Relaxed structures from a DFT study of one He atom in densified amorphous SiO2

They can include metastable forms, forms that only their symmetry keeps from distorting, and reference structures, such as a clean host or a free molecule. Many lattices were held, and may come from another functional. Learned potentials proposed many of the starting structures, and made any amorphous part.

A cell of the film with one added He (1 He, 80 O and 40 Si atoms), relaxed in r2SCAN+rVV10:
121
Lattice="11.6234 0.0906 0.259 0.0904 11.5433 0.0613 0.2577 0.0602 11.6599" pbc="T T T"
Si 0.678 8.55 0.182
O 11.246 9.865 0.303
O 5.502 3.911 0.681
O 4.159 6.909 0.789
O 9.727 5.764 1.026
O 8.389 1.224 1.136
O 1.104 3.231 1.087
Si 3.627 0.444 1.315
O 6.889 9.149 1.289
O 4.872 1.476 1.489
O 0.534 7.592 1.467
Si 4.919 3.046 1.925
O 4.085 10.542 1.96
O 2.341 1.075 2.079
O 9.657 3.303 2.235
Si 1.968 2.639 2.323
O 3.392 3.444 2.336
Si 9.337 4.906 2.346
Si 4.191 6.837 2.421
Si 9.137 1.791 2.457
O 7.751 5.095 2.55
O 9.122 9.778 2.531
O 10.307 0.662 2.729
Si 7.491 9.612 2.719
O 2.657 6.441 2.802
Si 1.415 7.489 2.829
O 2.013 8.99 2.921
O 5.302 5.866 3.053
O 4.482 8.294 3.095
Si 3.496 9.58 3.096
O 5.863 3.368 3.205
O 6.926 11.019 3.377
Si 6.484 4.85 3.507
Si 10.047 10.747 3.459
O 10.14 5.503 3.603
O 8.102 1.742 3.731
O 1.121 2.731 3.689
O 7.1 8.478 3.812
O 0.504 7.003 4.04
O 11.324 10.049 4.123
O 3.38 10.49 4.408
Si 7.659 0.346 4.456
O 9.118 11.067 4.749
Si 10.802 6.358 4.795
O 0.798 0.396 4.968
O 7.034 5.028 5.014
Si 0.868 1.998 5.117
O 9.816 7.526 5.334
Si 6.488 8.638 5.299
Si 0.259 10.48 5.306
He 6.6 2.683 5.595
O 5.511 9.883 5.582
O 4.319 0.826 5.826
O 5.735 7.289 5.776
O 1.218 9.3 5.821
Si 4.188 10.783 5.758
O 7.036 0.407 5.928
O 11.15 2.689 6.048
O 11.139 5.348 6.012
O 2.098 2.316 6.096
O 7.747 8.867 6.282
O 3.29 7.855 6.352
O 4.418 3.348 6.476
O 8.938 3.947 6.533
Si 7.685 4.973 6.501
Si 8.911 7.81 6.644
Si 3.56 1.99 6.654
Si 10.547 4.022 6.738
O 10.829 10.762 6.763
Si 2.336 9.015 6.923
Si 4.67 7.315 6.997
O 3.274 10.341 7.033
O 8.256 6.393 7.065
Si 7.153 0.151 7.527
O 6.535 4.513 7.52
O 4.303 5.834 7.455
Si 4.937 4.378 7.606
O 9.726 8.567 7.817
Si 10 10.17 8.002
O 6.905 1.651 8.117
O 8.648 11.058 8.075
O 3.426 1.538 8.216
O 5.254 8.23 8.203
O 6.078 10.739 8.209
O 10.947 4.112 8.306
O 1.739 8.54 8.339
O 0.945 6.007 8.654
O 4.379 3.8 9.002
Si 5.514 9.533 9.145
O 10.861 10.288 9.35
Si 1.662 7.28 9.351
Si 3.908 2.342 9.536
Si 11.423 5.088 9.509
Si 6.764 2.044 9.683
O 4.075 9.965 9.756
O 6.986 3.598 10.011
O 3.159 7.048 9.951
O 10.115 5.863 10.089
O 1.504 11.081 10.064
O 5.249 1.661 10.16
O 6.602 9.172 10.318
O 7.933 1.225 10.379
O 0.534 4.147 10.423
O 5.345 5.702 10.46
O 2.71 2.603 10.579
O 0.676 7.652 10.57
Si 2.898 10.503 10.721
Si 11.541 10.927 10.66
O 10.529 0.669 11.008
Si 6.464 4.698 11.066
Si 3.937 6.19 11.094
Si 1.852 3.793 11.284
Si 9.185 6.306 11.346
O 8.793 7.889 11.278
Si 8.943 0.532 11.394
O 7.77 5.543 11.409
Si 7.788 9.162 11.442
O 8.679 10.505 11.364
O 3.466 0.193 11.455
O 2.867 5.038 11.487
O 2.425 9.28 11.701

A cell of the film with one added He (1 He, 80 O and 40 Si atoms), relaxed in r2SCAN+rVV10:
121
Lattice="11.6234 0.0906 0.259 0.0904 11.5433 0.0613 0.2577 0.0602 11.6599" pbc="T T T"
Si 0.648 8.555 0.167
O 5.48 3.912 0.682
O 4.129 6.88 0.788
O 1.084 3.188 1.048
O 8.375 1.241 1.143
O 9.676 5.809 1.053
Si 3.614 0.424 1.295
O 6.865 9.195 1.282
O 0.501 7.584 1.442
O 4.856 1.461 1.46
Si 4.894 3.026 1.907
O 4.079 10.524 1.942
O 2.329 1.047 2.066
O 9.63 3.338 2.228
Si 1.948 2.611 2.291
O 3.365 3.425 2.306
Si 9.296 4.934 2.365
Si 4.154 6.808 2.42
Si 9.114 1.828 2.462
O 9.103 9.831 2.538
O 7.709 5.1 2.587
Si 7.471 9.659 2.71
O 10.286 0.71 2.754
O 2.614 6.428 2.791
Si 1.384 7.491 2.802
O 1.986 8.989 2.876
O 5.247 5.83 3.069
O 4.45 8.27 3.083
Si 3.473 9.562 3.07
O 5.828 3.331 3.197
O 6.897 11.063 3.37
Si 6.432 4.814 3.522
Si 10.019 10.796 3.482
O 10.104 5.52 3.626
O 8.076 1.79 3.735
O 1.1 2.717 3.651
O 7.083 8.515 3.792
O 0.471 7.039 4.023
O 11.308 10.114 4.139
O 3.344 10.462 4.387
Si 7.617 0.396 4.454
Si 10.771 6.405 4.793
O 9.072 11.11 4.761
O 0.807 0.432 5.04
O 6.951 4.952 5.042
Si 0.895 2.042 5.112
O 9.788 7.585 5.306
Si 6.468 8.658 5.277
Si 0.245 10.515 5.33
O 5.496 9.905 5.554
O 5.716 7.307 5.743
Si 4.159 10.78 5.726
O 4.287 0.822 5.76
O 1.192 9.315 5.826
O 6.979 0.485 5.921
O 2.154 2.406 6.038
O 11.207 2.779 6.042
O 11.119 5.432 6.036
O 3.266 7.846 6.349
O 7.716 8.888 6.275
O 4.527 3.32 6.444
O 8.949 3.969 6.491
Si 7.675 4.964 6.494
Si 3.596 2.008 6.606
Si 8.883 7.831 6.624
He 9.309 1.472 6.708
Si 10.551 4.08 6.73
O 10.797 10.775 6.774
Si 2.319 9.017 6.915
O 8.236 6.404 7.013
Si 4.66 7.314 6.973
O 3.263 10.339 7.014
O 4.323 5.82 7.409
Si 7.107 0.167 7.515
Si 4.97 4.371 7.59
O 6.569 4.519 7.568
O 9.696 8.569 7.81
Si 9.956 10.175 8.002
O 6.885 1.66 8.127
O 8.587 11.036 8.062
O 3.437 1.541 8.162
O 5.24 8.23 8.184
O 6.025 10.756 8.181
O 10.903 4.145 8.309
O 1.724 8.547 8.334
O 0.914 6.015 8.651
O 4.361 3.803 8.969
Si 5.483 9.542 9.121
Si 1.637 7.286 9.343
O 10.812 10.3 9.353
Si 3.888 2.343 9.494
Si 11.388 5.108 9.516
Si 6.74 2.049 9.692
O 4.04 9.958 9.731
O 3.131 7.04 9.947
O 6.972 3.598 10.027
O 1.472 11.082 10.047
O 10.086 5.882 10.111
O 5.218 1.67 10.151
O 6.575 9.206 10.302
O 7.906 1.229 10.39
O 0.497 4.152 10.418
O 5.318 5.693 10.449
O 2.668 2.594 10.514
O 0.642 7.665 10.551
Si 2.868 10.499 10.7
Si 11.51 10.935 10.654
O 10.511 0.685 11.011
Si 6.44 4.702 11.069
Si 3.908 6.174 11.085
Si 1.824 3.773 11.253
O 8.75 7.908 11.273
O 3.443 0.184 11.437
Si 8.926 0.547 11.402
O 7.737 5.558 11.422
Si 9.147 6.329 11.359
Si 7.757 9.191 11.433
O 8.668 10.52 11.362
O 2.844 5.013 11.466
O 2.397 9.277 11.681
O 11.478 9.935 11.958

A cell of the film with one added He (1 He, 80 O and 40 Si atoms), relaxed in r2SCAN+rVV10:
121
Lattice="11.6575 -0.2439 0.1905 -0.2482 11.7845 -0.1265 0.1936 -0.1264 11.6049" pbc="T T T"
O 1.232 5.714 0.187
O 7.489 7.855 0.248
O 2.855 9.889 0.231
Si 7.081 6.268 0.303
Si 1.67 10.961 0.279
O 4.491 2.822 0.378
Si 10.778 9.176 0.401
O 5.346 9.275 0.616
O 5.641 0.553 0.811
O 3.501 7.483 0.79
O 8.122 5.191 0.92
O -0.114 8.179 0.926
Si 9.7 4.906 0.994
Si 4.215 6.059 0.968
Si 3.854 9.012 1.124
O 10.169 3.37 1.274
O 5.793 6.187 1.307
O 9.863 9.889 1.537
Si 5.049 1.872 1.556
Si 1.589 5.389 1.743
O 1.435 11.259 1.83
O 0.015 1.486 2.032
O 1.009 3.915 2.045
O 3.198 5.282 1.981
O 10.183 5.909 2.177
Si 11.303 2.816 2.309
O 6.237 2.597 2.395
Si 11.215 7.119 2.478
O 3.862 1.545 2.616
O 0.924 6.558 2.682
O 3.721 9.276 2.723
Si 0.757 0.343 2.932
Si 10.023 9.786 3.162
He 7.616 7.382 3.379
O 10.549 8.251 3.465
O 10.664 3.081 3.743
O 11.107 10.877 3.684
Si 6.501 3.321 3.822
O 5.609 4.662 3.868
O 8.636 10.24 3.871
O 8.085 3.618 4.009
O 4.507 7.11 3.98
O 1.742 0.914 4.074
Si 3.272 1.439 4.133
Si 3.66 8.491 4.138
O 8.98 1.153 4.358
Si 9.329 2.725 4.545
O 2.094 8.177 4.505
Si 4.966 5.8 4.821
Si 8.215 11.508 4.811
O 3.201 2.849 4.9
O 6.847 -0.185 5.034
O 4.272 0.497 5.01
O 6.107 2.359 5.069
O 4.35 9.374 5.321
O 0.962 4.088 5.492
O 3.599 5.256 5.521
Si 5.747 0.872 5.595
Si 2.573 4.017 5.81
O 6.176 6.246 5.813
Si 1.247 8.062 5.88
O 9.829 3.136 6.019
O 11.337 7.356 6.011
O 8.879 6.179 6.171
O 8.911 11.296 6.244
Si 11.277 3.608 6.618
O 1.483 9.518 6.58
Si 7.393 6.195 6.871
Si 10.305 6.45 6.917
O 1.942 6.972 6.873
Si 4.801 9.337 6.873
O 6.385 9.604 7.091
O 5.784 0.877 7.217
O 11 5.047 7.277
O 2.633 3.753 7.409
O 4.402 7.867 7.457
O 11.58 2.455 7.683
O 7.114 4.91 7.816
O 7.473 7.474 7.823
O 4.18 10.547 7.762
Si 9.097 11.388 7.834
Si 3.005 7.297 8.068
Si 1.423 9.672 8.202
O 10.887 -0.021 8.335
Si 7.283 8.981 8.296
O 9.987 7.115 8.37
O 8.588 9.953 8.436
Si 5.075 0.145 8.48
O 8.476 0.861 8.546
O 11.553 9.101 8.745
O 1.747 11.119 8.713
O 3.203 5.904 8.848
Si 11.423 1.425 8.9
Si 2.478 4.429 8.86
O 2.412 8.568 8.888
O 3.86 1.075 9.002
Si 7.09 4.399 9.342
O 1.208 1.66 9.401
O 0.957 4.628 9.386
O 8.36 3.42 9.513
Si 10.877 7.859 9.478
Si 2.431 0.656 9.618
O 5.781 3.491 9.662
O 6.538 8.841 9.73
O 6.048 -0.099 9.764
Si 8.752 1.887 9.792
O 0.386 7.117 9.824
O 3.165 3.426 9.92
O 10.353 1.892 10.031
O 7.091 5.656 10.368
Si 0.431 5.664 10.514
Si 4.548 3.645 10.698
O 10.094 8.476 10.767
O 7.891 1.335 11.048
Si 6.85 0.098 11.183
O 2.577 0.365 11.203
O 10.564 5.144 11.17
O 4.441 5.175 11.168
Si 6.857 9.036 11.31
O 0.466 10.286 11.253
O 7.475 10.543 11.403

A cell of the film with one added He (1 He, 80 O and 40 Si atoms), relaxed in r2SCAN+rVV10:
121
Lattice="11.6575 -0.2439 0.1905 -0.2482 11.7845 -0.1265 0.1936 -0.1264 11.6049" pbc="T T T"
O 1.234 5.712 0.188
O 7.491 7.853 0.25
O 2.857 9.886 0.229
Si 7.085 6.266 0.303
Si 1.672 10.957 0.279
O 4.496 2.82 0.377
Si 10.779 9.174 0.4
O 5.349 9.274 0.617
O 5.644 0.55 0.808
O 3.504 7.481 0.788
O 8.125 5.189 0.919
O -0.113 8.177 0.925
Si 9.703 4.904 0.995
Si 4.219 6.057 0.968
Si 3.856 9.011 1.123
O 10.174 3.368 1.277
O 5.797 6.184 1.307
O 9.862 9.886 1.533
Si 5.053 1.868 1.555
He 8.834 0.657 1.736
Si 1.592 5.39 1.744
O 1.437 11.253 1.83
O 0.025 1.486 2.029
O 3.201 5.281 1.981
O 1.011 3.917 2.053
O 10.186 5.907 2.178
Si 11.307 2.814 2.312
O 6.242 2.591 2.394
Si 11.217 7.118 2.478
O 3.864 1.543 2.614
O 0.927 6.56 2.681
O 3.72 9.274 2.721
Si 0.761 0.34 2.93
Si 10.022 9.785 3.159
O 10.549 8.25 3.463
O 10.667 3.069 3.747
O 11.106 10.878 3.679
Si 6.505 3.316 3.821
O 5.612 4.657 3.865
O 8.635 10.241 3.866
O 8.088 3.612 4.009
O 4.508 7.107 3.974
O 1.745 0.91 4.073
Si 3.275 1.436 4.131
Si 3.661 8.487 4.136
O 8.984 1.151 4.39
O 2.096 8.174 4.504
Si 9.332 2.724 4.554
Si 4.971 5.798 4.816
Si 8.216 11.501 4.82
O 3.204 2.846 4.9
O 6.849 -0.191 5.039
O 4.274 0.493 5.006
O 6.109 2.354 5.068
O 4.353 9.369 5.319
O 0.967 4.087 5.493
O 3.605 5.253 5.52
Si 5.748 0.868 5.595
Si 2.578 4.015 5.81
O 6.183 6.249 5.803
Si 1.249 8.061 5.88
O 9.833 3.149 6.024
O 11.339 7.355 6.011
O 8.884 6.173 6.172
O 8.915 11.267 6.247
Si 11.284 3.61 6.621
O 1.485 9.517 6.58
Si 7.396 6.195 6.866
Si 10.309 6.447 6.918
O 1.945 6.97 6.872
Si 4.801 9.335 6.871
O 6.383 9.606 7.096
O 5.78 0.877 7.217
O 11.011 5.049 7.282
O 2.638 3.752 7.409
O 4.404 7.865 7.457
O 11.582 2.452 7.683
O 7.107 4.914 7.812
O 7.477 7.476 7.816
O 4.173 10.546 7.755
Si 9.098 11.38 7.835
Si 3.008 7.295 8.068
Si 1.425 9.67 8.202
O 10.888 -0.025 8.336
Si 7.282 8.979 8.299
O 9.987 7.113 8.37
O 8.586 9.951 8.448
Si 5.069 0.141 8.476
O 8.476 0.858 8.532
O 11.555 9.097 8.743
O 1.745 11.117 8.715
O 3.205 5.902 8.849
Si 11.422 1.422 8.9
Si 2.481 4.427 8.861
O 2.414 8.566 8.889
O 3.856 1.073 9
Si 7.089 4.4 9.337
O 1.204 1.657 9.406
O 0.96 4.626 9.387
O 8.36 3.421 9.498
Si 10.879 7.856 9.478
Si 2.428 0.655 9.62
O 5.782 3.491 9.66
O 6.535 8.831 9.731
O 6.041 -0.111 9.759
Si 8.746 1.886 9.778
O 0.388 7.114 9.824
O 3.168 3.424 9.921
O 10.347 1.888 10.027
O 7.095 5.654 10.367
Si 0.434 5.661 10.514
Si 4.551 3.643 10.698
O 10.096 8.473 10.765
O 7.877 1.338 11.028
Si 6.846 0.094 11.175
O 2.578 0.363 11.205
O 10.566 5.141 11.171
O 4.444 5.173 11.168
Si 6.858 9.032 11.309
O 0.468 10.284 11.253
O 7.474 10.541 11.395

A cell of the film with one added He (1 He, 80 O and 40 Si atoms), relaxed in r2SCAN+rVV10:
121
Lattice="11.6575 -0.2439 0.1905 -0.2482 11.7845 -0.1265 0.1936 -0.1264 11.6049" pbc="T T T"
O 1.228 5.707 0.185
O 2.855 9.892 0.227
Si 7.081 6.263 0.302
O 7.488 7.85 0.25
Si 1.665 10.959 0.286
O 4.506 2.824 0.369
Si 10.775 9.176 0.402
O 5.345 9.27 0.612
O 5.641 0.548 0.804
O 3.497 7.481 0.784
O 8.12 5.187 0.919
O -0.116 8.178 0.925
Si 9.698 4.9 0.992
Si 4.212 6.056 0.961
Si 3.851 9.01 1.119
O 10.165 3.364 1.275
O 5.79 6.182 1.302
Si 5.053 1.869 1.548
O 9.858 9.888 1.536
Si 1.586 5.384 1.741
O 1.423 11.233 1.84
O 0.013 1.476 2.018
O 1.005 3.91 2.046
O 3.196 5.278 1.975
O 10.184 5.905 2.173
Si 11.301 2.807 2.306
O 6.239 2.589 2.394
Si 11.214 7.116 2.476
O 3.858 1.545 2.599
O 0.924 6.555 2.679
O 3.718 9.272 2.718
Si 0.749 0.336 2.927
Si 10.016 9.782 3.162
O 10.545 8.247 3.462
O 10.665 3.062 3.742
O 11.095 10.879 3.687
Si 6.5 3.316 3.82
O 5.606 4.656 3.864
O 8.627 10.233 3.87
O 8.085 3.613 4.008
O 4.499 7.106 3.979
O 1.738 0.921 4.057
Si 3.27 1.44 4.115
Si 3.657 8.49 4.136
O 8.973 1.147 4.361
Si 9.328 2.719 4.545
O 2.09 8.188 4.508
Si 4.965 5.796 4.817
Si 8.209 11.502 4.811
O 3.202 2.85 4.885
O 6.841 -0.191 5.037
O 4.269 0.495 4.991
O 6.106 2.354 5.068
O 4.352 9.373 5.317
O 0.962 4.079 5.492
O 3.601 5.25 5.524
Si 5.739 0.867 5.59
Si 2.574 4.009 5.805
O 6.18 6.244 5.804
Si 1.25 8.072 5.888
O 9.829 3.135 6.017
O 11.338 7.374 6.02
O 8.882 6.185 6.164
O 8.91 11.287 6.241
Si 11.275 3.609 6.618
O 1.501 9.521 6.601
He 1.966 0.858 6.7
Si 7.396 6.196 6.862
Si 10.306 6.456 6.915
O 1.942 6.968 6.869
Si 4.798 9.334 6.87
O 6.38 9.609 7.095
O 5.765 0.873 7.213
O 11.003 5.053 7.267
O 2.633 3.736 7.403
O 4.403 7.861 7.449
O 11.569 2.464 7.694
O 7.123 4.912 7.81
O 7.471 7.477 7.813
O 4.169 10.541 7.759
Si 9.097 11.385 7.83
Si 3.011 7.283 8.062
Si 1.435 9.656 8.226
O 10.889 -0.023 8.328
Si 7.282 8.981 8.295
O 9.98 7.111 8.371
O 8.588 9.951 8.436
Si 5.068 0.136 8.48
O 8.477 0.859 8.54
O 11.559 9.087 8.746
O 3.211 5.887 8.833
O 1.759 11.087 8.78
Si 11.421 1.421 8.901
Si 2.479 4.415 8.853
O 2.42 8.542 8.901
O 3.857 1.062 9.018
Si 7.093 4.398 9.335
O 1.209 1.647 9.394
O 0.96 4.621 9.381
O 8.36 3.416 9.509
Si 10.874 7.852 9.48
Si 2.431 0.65 9.644
O 5.78 3.495 9.648
O 6.54 8.833 9.729
O 6.052 -0.111 9.757
Si 8.751 1.882 9.79
O 0.38 7.107 9.824
O 3.166 3.417 9.917
O 10.352 1.881 10.036
O 7.094 5.652 10.365
Si 0.429 5.653 10.51
Si 4.551 3.645 10.689
O 10.092 8.473 10.767
O 7.888 1.33 11.043
Si 6.851 0.09 11.178
O 2.566 0.382 11.235
O 10.562 5.131 11.167
O 4.438 5.174 11.16
Si 6.857 9.029 11.309
O 0.463 10.287 11.255
O 7.476 10.536 11.401

A cell of the film with one added He (1 He, 80 O and 40 Si atoms), relaxed in r2SCAN+rVV10:
121
Lattice="11.6575 -0.2439 0.1905 -0.2482 11.7845 -0.1265 0.1936 -0.1264 11.6049" pbc="T T T"
O 1.233 5.705 0.188
O 7.471 7.853 0.249
O 2.803 9.849 0.227
Si 7.077 6.264 0.305
Si 1.65 10.954 0.283
O 4.491 2.82 0.38
Si 10.759 9.177 0.408
O 5.299 9.254 0.551
O 5.635 0.55 0.807
O 3.479 7.456 0.806
O 8.124 5.192 0.919
O -0.115 8.187 0.929
Si 9.701 4.901 0.991
Si 4.214 6.042 0.976
Si 3.826 8.991 1.109
O 10.165 3.364 1.277
O 5.791 6.178 1.313
O 9.838 9.875 1.549
Si 5.048 1.868 1.558
Si 1.591 5.38 1.743
O 1.441 11.263 1.835
O 0.01 1.482 2.048
O 1.006 3.908 2.045
O 3.198 5.256 1.984
O 10.189 5.906 2.17
Si 11.299 2.813 2.314
O 6.239 2.589 2.396
Si 11.22 7.116 2.477
O 3.862 1.54 2.618
He 6.324 10.556 2.583
O 0.929 6.554 2.678
O 3.722 9.267 2.709
Si 0.76 0.338 2.94
Si 10.021 9.775 3.173
O 10.551 8.24 3.47
O 10.665 3.092 3.747
O 11.112 10.865 3.683
Si 6.504 3.318 3.821
O 5.609 4.658 3.859
O 8.645 10.232 3.9
O 8.087 3.615 4.012
O 4.512 7.109 3.977
O 1.747 0.905 4.084
Si 3.278 1.431 4.137
Si 3.663 8.489 4.129
O 8.991 1.15 4.352
Si 9.333 2.724 4.548
O 2.098 8.176 4.502
Si 4.97 5.796 4.815
Si 8.232 11.512 4.828
O 3.207 2.843 4.903
O 4.285 0.494 5.011
O 6.867 -0.175 5.073
O 6.11 2.363 5.073
O 4.354 9.377 5.309
O 0.966 4.077 5.496
O 3.602 5.252 5.515
Si 5.754 0.879 5.607
Si 2.578 4.012 5.809
O 6.184 6.234 5.806
Si 1.251 8.058 5.877
O 9.835 3.122 6.026
O 11.343 7.347 6.01
O 8.888 6.162 6.169
O 8.945 11.313 6.252
Si 11.283 3.598 6.624
O 1.478 9.514 6.58
Si 7.4 6.185 6.864
Si 10.312 6.44 6.918
O 1.949 6.968 6.869
Si 4.808 9.34 6.861
O 6.393 9.603 7.077
O 5.781 0.896 7.229
O 11.007 5.038 7.28
O 2.643 3.752 7.408
O 4.407 7.871 7.446
O 11.587 2.449 7.693
O 7.119 4.907 7.818
O 7.484 7.472 7.805
O 4.188 10.55 7.752
Si 9.111 11.388 7.844
Si 3.015 7.296 8.061
Si 1.424 9.667 8.202
Si 7.292 8.978 8.279
O 10.897 -0.025 8.359
O 9.993 7.109 8.369
O 8.597 9.948 8.427
Si 5.077 0.146 8.483
O 8.483 0.855 8.556
O 1.75 11.116 8.71
O 3.214 5.905 8.843
O 11.557 9.097 8.755
Si 11.429 1.425 8.916
Si 2.486 4.431 8.858
O 2.418 8.564 8.884
O 3.86 1.071 9.011
Si 7.091 4.394 9.343
O 1.212 1.656 9.419
O 0.964 4.631 9.381
O 8.359 3.414 9.521
Si 10.878 7.855 9.483
Si 2.433 0.647 9.624
O 5.782 3.485 9.662
O 6.545 8.834 9.709
O 6.051 -0.105 9.764
Si 8.755 1.882 9.803
O 0.387 7.115 9.832
O 3.168 3.426 9.919
O 10.357 1.894 10.043
O 7.089 5.651 10.369
Si 0.434 5.659 10.513
Si 4.55 3.64 10.698
O 10.087 8.467 10.769
O 7.895 1.323 11.056
Si 6.848 0.091 11.186
O 2.583 0.348 11.207
O 10.566 5.132 11.166
O 4.446 5.169 11.17
Si 6.839 9.025 11.292
O 0.432 10.308 11.266
O 7.46 10.529 11.408

A cell of the film with one added He (1 He, 80 O and 40 Si atoms), relaxed in r2SCAN+rVV10:
121
Lattice="11.6575 -0.2439 0.1905 -0.2482 11.7845 -0.1265 0.1936 -0.1264 11.6049" pbc="T T T"
O 1.249 5.723 0.177
O 7.491 7.864 0.237
O 2.848 9.867 0.237
Si 7.085 6.279 0.294
Si 1.69 10.966 0.265
O 4.524 2.822 0.358
Si 10.79 9.191 0.389
O 5.346 9.276 0.62
O 5.653 0.553 0.802
O 3.509 7.472 0.78
O 8.131 5.214 0.915
O -0.095 8.197 0.913
Si 9.708 4.941 0.99
Si 4.228 6.052 0.966
Si 3.855 8.999 1.127
O 10.163 3.403 1.268
O 5.803 6.19 1.305
Si 5.081 1.883 1.542
O 9.871 9.899 1.523
Si 1.601 5.396 1.732
O 1.471 11.306 1.811
O 0.007 1.499 1.937
O 1.008 3.928 2.033
O 3.208 5.274 1.977
O 10.19 5.944 2.175
Si 11.303 2.827 2.277
O 6.279 2.605 2.369
Si 11.238 7.142 2.47
O 3.891 1.589 2.604
O 0.94 6.57 2.666
O 3.709 9.25 2.726
Si 0.763 0.399 2.877
Si 10.05 9.812 3.148
O 10.598 8.286 3.46
O 11.125 10.928 3.643
O 10.687 3.034 3.729
Si 6.533 3.311 3.807
O 5.637 4.647 3.869
O 4.568 7.099 3.945
O 8.661 10.239 3.866
O 1.719 1.051 4.001
O 8.114 3.614 4.008
Si 3.276 1.491 4.109
Si 3.687 8.45 4.135
O 8.972 1.143 4.362
He 2.042 10.548 4.399
Si 9.351 2.708 4.541
O 2.146 8.065 4.532
Si 5.003 5.797 4.81
Si 8.208 11.496 4.805
O 3.241 2.879 4.915
O 6.588 11.571 4.877
O 4.253 0.508 4.976
O 6.127 2.333 5.036
O 4.362 9.349 5.316
O 0.988 4.109 5.493
O 3.626 5.285 5.517
Si 5.739 0.853 5.559
Si 2.6 4.047 5.814
O 6.205 6.258 5.804
Si 1.275 7.999 5.893
O 9.863 3.12 6.01
O 11.364 7.307 6
O 8.898 6.169 6.17
O 8.892 11.284 6.244
Si 11.305 3.599 6.614
O 1.502 9.466 6.571
Si 7.414 6.199 6.867
Si 10.323 6.427 6.92
O 1.942 6.931 6.926
Si 4.808 9.324 6.869
O 6.391 9.592 7.084
O 5.788 0.86 7.182
O 11.002 5.022 7.296
O 2.659 3.785 7.412
O 4.406 7.858 7.464
O 11.623 2.438 7.667
O 7.125 4.914 7.807
O 7.498 7.475 7.825
O 4.187 10.539 7.75
Si 9.09 11.392 7.831
Si 3.018 7.295 8.099
Si 1.436 9.667 8.186
O 10.882 -0.019 8.326
Si 7.286 8.98 8.296
O 10.008 7.112 8.364
O 8.583 9.961 8.445
Si 5.08 0.145 8.454
O 8.475 0.872 8.534
O 11.566 9.107 8.735
O 1.749 11.133 8.651
Si 11.432 1.421 8.892
Si 2.489 4.439 8.871
O 3.221 5.912 8.893
O 2.428 8.582 8.9
O 3.862 1.083 8.955
Si 7.094 4.406 9.333
O 1.207 1.649 9.415
O 0.963 4.633 9.384
O 8.363 3.429 9.512
Si 10.893 7.864 9.47
Si 2.442 0.651 9.585
O 5.782 3.498 9.636
O 6.047 -0.087 9.747
O 6.525 8.839 9.723
Si 8.757 1.896 9.781
O 0.408 7.128 9.816
O 3.169 3.422 9.924
O 10.359 1.905 10.011
O 7.092 5.661 10.361
Si 0.444 5.677 10.508
Si 4.56 3.645 10.685
O 10.109 8.481 10.757
O 7.899 1.337 11.036
Si 6.853 0.103 11.166
O 2.625 0.34 11.161
O 4.459 5.17 11.166
O 10.575 5.174 11.168
O 0.476 10.308 11.247
Si 6.85 9.039 11.303
O 7.472 10.544 11.385

A cell of the film with one added He (1 He, 80 O and 40 Si atoms), relaxed in r2SCAN+rVV10:
121
Lattice="11.7493 -0.0662 -0.1625 -0.0661 11.8733 -0.0341 -0.1629 -0.0379 11.2884" pbc="T T T"
O 8.038 5.273 -0.066
O 3.19 7.342 0.045
Si 1.987 6.287 0.255
O 0.613 7.16 0.364
O 2.314 9.871 0.384
Si 9.542 4.989 0.514
Si 3.491 8.803 0.632
Si 10.326 10.563 0.638
O 0.088 11.146 0.594
O 6.88 7.485 0.676
O 10.37 8.943 0.79
O 6.165 1.732 0.9
O 2.153 1.253 1.115
O 10.122 6.322 1.221
Si 11.148 7.568 1.179
O 6.154 11.062 1.213
O 2.19 5.33 1.547
O 9.353 3.808 1.574
O 9.855 11.439 1.927
Si 5.969 0.573 2.061
O 3.612 8.521 2.241
Si 6.901 7.522 2.285
O 11.667 1.609 2.413
Si 1.53 1.627 2.547
O 4.464 4.31 2.487
O 4.491 0.877 2.656
O 6.064 8.841 2.746
Si 2.862 4.506 2.772
O 0.072 7.965 2.77
O 6.287 6.153 2.887
O 8.403 7.761 2.851
Si 10.391 0.764 2.969
O 2.134 3.069 2.973
Si 8.781 3.379 3.015
O 9.143 1.798 3.143
O 7.166 3.672 3.074
Si 5.856 4.639 3.282
O 6.816 0.318 3.435
O 2.035 0.374 3.449
Si 4.592 9.023 3.429
Si 3.603 0.155 3.801
O 4.025 10.491 3.799
O 8.401 10.182 3.956
O 9.622 4.233 4.121
O 2.566 5.376 4.116
Si 8.671 8.609 4.21
Si -0.01 8.258 4.342
O 10.873 0.187 4.42
Si 7.32 11.219 4.568
O 10.202 8.397 4.66
O 5.358 4.484 4.811
O 4.845 8.229 4.842
O 0.954 9.513 4.761
O 0.577 6.971 5.094
O 3.685 0.88 5.253
O 0.416 4.44 5.296
Si 1.481 5.652 5.282
O 7.56 8.093 5.291
Si 10.619 3.994 5.385
O 6.238 10.334 5.429
O 8.104 0.258 5.69
O 10.61 2.433 5.698
Si 11.227 0.96 5.815
Si 6.127 8.734 5.754
O 7.527 4.514 6.16
O 1.074 1.157 6.266
Si 5.913 4.439 6.309
Si 1.593 9.612 6.258
Si 2.624 0.671 6.478
O 2.652 8.424 6.524
O 2.409 10.946 6.612
O 10.056 4.816 6.666
O 2.257 5.86 6.692
O 10.339 0.306 7.024
Si 8.719 0.542 7.135
O 5.315 3.165 7.114
O 5.54 5.777 7.099
Si 8.576 5.081 7.247
O 0.317 9.42 7.248
O 5.918 8.352 7.315
O 8.158 2.035 7.422
O 8.429 6.66 7.581
Si 2.59 7.185 7.566
O 3.347 1.415 7.717
Si 5.463 7.002 8.121
Si 4.186 2.725 8.2
O 3.11 3.95 8.31
O 8.772 9.233 8.374
O 8.058 11.605 8.369
O 3.906 7.12 8.47
O 10.71 7.526 8.505
O 8.22 4.307 8.641
Si 9.129 7.684 8.616
Si 0.24 8.548 8.609
O 1.46 7.513 8.663
Si 8.313 2.703 8.878
O 0.392 3.67 8.95
O 9.826 2.34 9.27
Si 1.936 3.943 9.418
Si 8.281 10.392 9.398
O 6.245 6.688 9.497
O 4.905 2.496 9.639
O 0.294 9.595 9.82
Si 11.034 3.154 9.908
O 7.369 2.095 10.027
O 1.606 0.084 10.114
O 8.671 7.379 10.132
O 5.452 0.064 10.216
O 6.934 9.897 10.153
O 2.378 2.66 10.308
O 1.883 5.294 10.259
Si 5.911 1.603 10.539
O 9.287 10.826 10.594
O 10.457 4.45 10.694
Si 7.328 6.673 10.69
Si 1.029 10.6 10.828
Si 1.475 1.493 10.926
O -0.013 2.127 11.033
Si 5.706 10.545 10.978
He 4.792 4.92 11.118
O 4.583 9.399 11.112
